Relaxed structures: Sr3Ca3HfO8

A uniaxial stress strained Sr3Ca3HfO8 along [001]. Positive strain is tensile. Indices refer to the conventional cell of the ordered crystal (C2/m). On the cubic axes of the simpler crystal in which Ca and Sr aren't told apart, [001] is of the type <110>. The atoms and the rest of the lattice relaxed, so that the only stress is the imposed one.

Sr3Ca3HfO8 (C2/m), relaxed in HSE06 (VASP):
{"group": "C2/m", "cell": {"a": 9.847, "b": 9.855, "c": 6.904, "beta": 134.35}, "sites": [["Ca", "2c", 0, 0, 0.5], ["Ca", "4f", 0.25, 0.25, 0.5], ["Hf", "2a", 0, 0, 0], ["O", "4g", 0, 0.2134, 0], ["O", "4h", 0, 0.2447, 0.5], ["O", "4i", 0.2075, 0, 0.991], ["O", "4i", 0.211, 0, 0.4298], ["Sr", "2d", 0, 0.5, 0.5], ["Sr", "4e", 0.25, 0.25, 0]]}

Sr3Ca3HfO8 (C2/m), -2% uniaxial strain along [001], relaxed in HSE06 (VASP):
{"group": "C2/m", "cell": {"a": 9.772, "b": 9.901, "c": 6.766, "beta": 133.62}, "sites": [["Ca", "2c", 0, 0, 0.5], ["Ca", "4f", 0.25, 0.25, 0.5], ["Hf", "2a", 0, 0, 0], ["O", "4g", 0, 0.2125, 0], ["O", "4h", 0, 0.2459, 0.5], ["O", "4i", 0.2077, 0, 0.9887], ["O", "4i", 0.211, 0, 0.4319], ["Sr", "2d", 0, 0.5, 0.5], ["Sr", "4e", 0.25, 0.25, 0]]}

Sr3Ca3HfO8 (C2/m), -2% uniaxial strain along [001], relaxed in PBEsol (VASP):
{"group": "C2/m", "cell": {"a": 9.72, "b": 9.843, "c": 6.725, "beta": 133.57}, "sites": [["Ca", "2c", 0, 0, 0.5], ["Ca", "4f", 0.25, 0.25, 0.5], ["Hf", "2a", 0, 0, 0], ["O", "4g", 0, 0.2136, 0], ["O", "4h", 0, 0.2457, 0.5], ["O", "4i", 0.2087, 0, 0.9883], ["O", "4i", 0.2119, 0, 0.4339], ["Sr", "2d", 0, 0.5, 0.5], ["Sr", "4e", 0.25, 0.25, 0]]}

Sr3Ca3HfO8 (C2/m), -2% uniaxial strain along [001], relaxed in r2SCAN (VASP):
{"group": "C2/m", "cell": {"a": 9.783, "b": 9.902, "c": 6.767, "beta": 133.58}, "sites": [["Ca", "2c", 0, 0, 0.5], ["Ca", "4f", 0.25, 0.25, 0.5], ["Hf", "2a", 0, 0, 0], ["O", "4g", 0, 0.2127, 0], ["O", "4h", 0, 0.2457, 0.5], ["O", "4i", 0.2076, 0, 0.9884], ["O", "4i", 0.2111, 0, 0.4322], ["Sr", "2d", 0, 0.5, 0.5], ["Sr", "4e", 0.25, 0.25, 0]]}

Sr3Ca3HfO8 (C2/m), -1% uniaxial strain along [001], relaxed in HSE06 (VASP):
{"group": "C2/m", "cell": {"a": 9.809, "b": 9.878, "c": 6.835, "beta": 133.99}, "sites": [["Ca", "2c", 0, 0, 0.5], ["Ca", "4f", 0.25, 0.25, 0.5], ["Hf", "2a", 0, 0, 0], ["O", "4g", 0, 0.2129, 0], ["O", "4h", 0, 0.2453, 0.5], ["O", "4i", 0.2076, 0, 0.9898], ["O", "4i", 0.211, 0, 0.4308], ["Sr", "2d", 0, 0.5, 0.5], ["Sr", "4e", 0.25, 0.25, 0]]}

Sr3Ca3HfO8 (C2/m), -1% uniaxial strain along [001], relaxed in PBEsol (VASP):
{"group": "C2/m", "cell": {"a": 9.755, "b": 9.823, "c": 6.793, "beta": 133.95}, "sites": [["Ca", "2c", 0, 0, 0.5], ["Ca", "4f", 0.25, 0.25, 0.5], ["Hf", "2a", 0, 0, 0], ["O", "4g", 0, 0.214, 0], ["O", "4h", 0, 0.2451, 0.5], ["O", "4i", 0.2086, 0, 0.9894], ["O", "4i", 0.2118, 0, 0.4329], ["Sr", "2d", 0, 0.5, 0.5], ["Sr", "4e", 0.25, 0.25, 0]]}

Sr3Ca3HfO8 (C2/m), -1% uniaxial strain along [001], relaxed in r2SCAN (VASP):
{"group": "C2/m", "cell": {"a": 9.819, "b": 9.883, "c": 6.836, "beta": 133.96}, "sites": [["Ca", "2c", 0, 0, 0.5], ["Ca", "4f", 0.25, 0.25, 0.5], ["Hf", "2a", 0, 0, 0], ["O", "4g", 0, 0.2131, 0], ["O", "4h", 0, 0.2451, 0.5], ["O", "4i", 0.2075, 0, 0.9894], ["O", "4i", 0.211, 0, 0.4312], ["Sr", "2d", 0, 0.5, 0.5], ["Sr", "4e", 0.25, 0.25, 0]]}

Sr3Ca3HfO8 (C2/m), +1% uniaxial strain along [001], relaxed in HSE06 (VASP):
{"group": "C2/m", "cell": {"a": 9.886, "b": 9.832, "c": 6.973, "beta": 134.7}, "sites": [["Ca", "2c", 0, 0, 0.5], ["Ca", "4f", 0.25, 0.25, 0.5], ["Hf", "2a", 0, 0, 0], ["O", "4g", 0, 0.2139, 0], ["O", "4h", 0, 0.244, 0.5], ["O", "4i", 0.2075, 0, 0.9923], ["O", "4i", 0.211, 0, 0.4287], ["Sr", "2d", 0, 0.5, 0.5], ["Sr", "4e", 0.25, 0.25, 0]]}

Sr3Ca3HfO8 (C2/m), +1% uniaxial strain along [001], relaxed in PBEsol (VASP):
{"group": "C2/m", "cell": {"a": 9.829, "b": 9.779, "c": 6.931, "beta": 134.68}, "sites": [["Ca", "2c", 0, 0, 0.5], ["Ca", "4f", 0.25, 0.25, 0.5], ["Hf", "2a", 0, 0, 0], ["O", "4g", 0, 0.2149, 0], ["O", "4h", 0, 0.2439, 0.5], ["O", "4i", 0.2084, 0, 0.9918], ["O", "4i", 0.2118, 0, 0.4308], ["Sr", "2d", 0, 0.5, 0.5], ["Sr", "4e", 0.25, 0.25, 0]]}

Sr3Ca3HfO8 (C2/m), +1% uniaxial strain along [001], relaxed in r2SCAN (VASP):
{"group": "C2/m", "cell": {"a": 9.893, "b": 9.841, "c": 6.974, "beta": 134.68}, "sites": [["Ca", "2c", 0, 0, 0.5], ["Ca", "4f", 0.25, 0.25, 0.5], ["Hf", "2a", 0, 0, 0], ["O", "4g", 0, 0.214, 0], ["O", "4h", 0, 0.2439, 0.5], ["O", "4i", 0.2074, 0, 0.9918], ["O", "4i", 0.211, 0, 0.4292], ["Sr", "2d", 0, 0.5, 0.5], ["Sr", "4e", 0.25, 0.25, 0]]}

Sr3Ca3HfO8 (C2/m), +2% uniaxial strain along [001], relaxed in HSE06 (VASP):
{"group": "C2/m", "cell": {"a": 9.927, "b": 9.807, "c": 7.014, "beta": 134.82}, "sites": [["Ca", "2d", 0, 0.5, 0.5], ["Ca", "4f", 0.25, 0.25, 0.5], ["Hf", "2a", 0, 0, 0], ["O", "4g", 0, 0.2143, 0], ["O", "4h", 0, 0.2566, 0.5], ["O", "4i", 0.2138, 0, 0.0064], ["O", "4i", 0.2167, 0, 0.4277], ["Sr", "2c", 0, 0, 0.5], ["Sr", "4e", 0.25, 0.25, 0]]}

Sr3Ca3HfO8 (C2/m), +2% uniaxial strain along [001], relaxed in PBEsol (VASP):
{"group": "C2/m", "cell": {"a": 9.868, "b": 9.757, "c": 6.974, "beta": 134.82}, "sites": [["Ca", "2d", 0, 0.5, 0.5], ["Ca", "4f", 0.25, 0.25, 0.5], ["Hf", "2a", 0, 0, 0], ["O", "4g", 0, 0.2154, 0], ["O", "4h", 0, 0.2567, 0.5], ["O", "4i", 0.2153, 0, 0.0069], ["O", "4i", 0.218, 0, 0.4298], ["Sr", "2c", 0, 0, 0.5], ["Sr", "4e", 0.25, 0.25, 0]]}

Sr3Ca3HfO8 (C2/m), +2% uniaxial strain along [001], relaxed in r2SCAN (VASP):
{"group": "C2/m", "cell": {"a": 9.932, "b": 9.818, "c": 7.019, "beta": 134.84}, "sites": [["Ca", "2d", 0, 0.5, 0.5], ["Ca", "4f", 0.25, 0.25, 0.5], ["Hf", "2a", 0, 0, 0], ["O", "4g", 0, 0.2144, 0], ["O", "4h", 0, 0.2566, 0.5], ["O", "4i", 0.2143, 0, 0.0069], ["O", "4i", 0.2172, 0, 0.4281], ["Sr", "2c", 0, 0, 0.5], ["Sr", "4e", 0.25, 0.25, 0]]}

Sr3Ca3HfO8 (C2/m), +2% uniaxial strain along [001], other dimensions held, relaxed in HSE06 (VASP):
{"group": "C2/m", "cell": {"a": 9.944, "b": 9.855, "c": 7.042, "beta": 134.91}, "sites": [["Ca", "2c", 0, 0, 0.5], ["Ca", "4f", 0.25, 0.25, 0.5], ["Hf", "2a", 0, 0, 0], ["O", "4g", 0, 0.2136, 0], ["O", "4h", 0, 0.2436, 0.5], ["O", "4i", 0.2072, 0, 0.9934], ["O", "4i", 0.2106, 0, 0.4271], ["Sr", "2d", 0, 0.5, 0.5], ["Sr", "4e", 0.25, 0.25, 0]]}

Sr3Ca3HfO8 (C2/m), +2% uniaxial strain along [001], other dimensions held, relaxed in PBEsol (VASP):
{"group": "C2/m", "cell": {"a": 9.888, "b": 9.801, "c": 6.999, "beta": 134.88}, "sites": [["Ca", "2c", 0, 0, 0.5], ["Ca", "4f", 0.25, 0.25, 0.5], ["Hf", "2a", 0, 0, 0], ["O", "4g", 0, 0.2147, 0], ["O", "4h", 0, 0.2435, 0.5], ["O", "4i", 0.2081, 0, 0.9928], ["O", "4i", 0.2113, 0, 0.4291], ["Sr", "2d", 0, 0.5, 0.5], ["Sr", "4e", 0.25, 0.25, 0]]}

Sr3Ca3HfO8 (C2/m), +2% uniaxial strain along [001], other dimensions held, relaxed in r2SCAN (VASP):
{"group": "C2/m", "cell": {"a": 9.952, "b": 9.862, "c": 7.043, "beta": 134.89}, "sites": [["Ca", "2c", 0, 0, 0.5], ["Ca", "4f", 0.25, 0.25, 0.5], ["Hf", "2a", 0, 0, 0], ["O", "4g", 0, 0.2138, 0], ["O", "4h", 0, 0.2436, 0.5], ["O", "4i", 0.207, 0, 0.9928], ["O", "4i", 0.2105, 0, 0.4275], ["Sr", "2d", 0, 0.5, 0.5], ["Sr", "4e", 0.25, 0.25, 0]]}
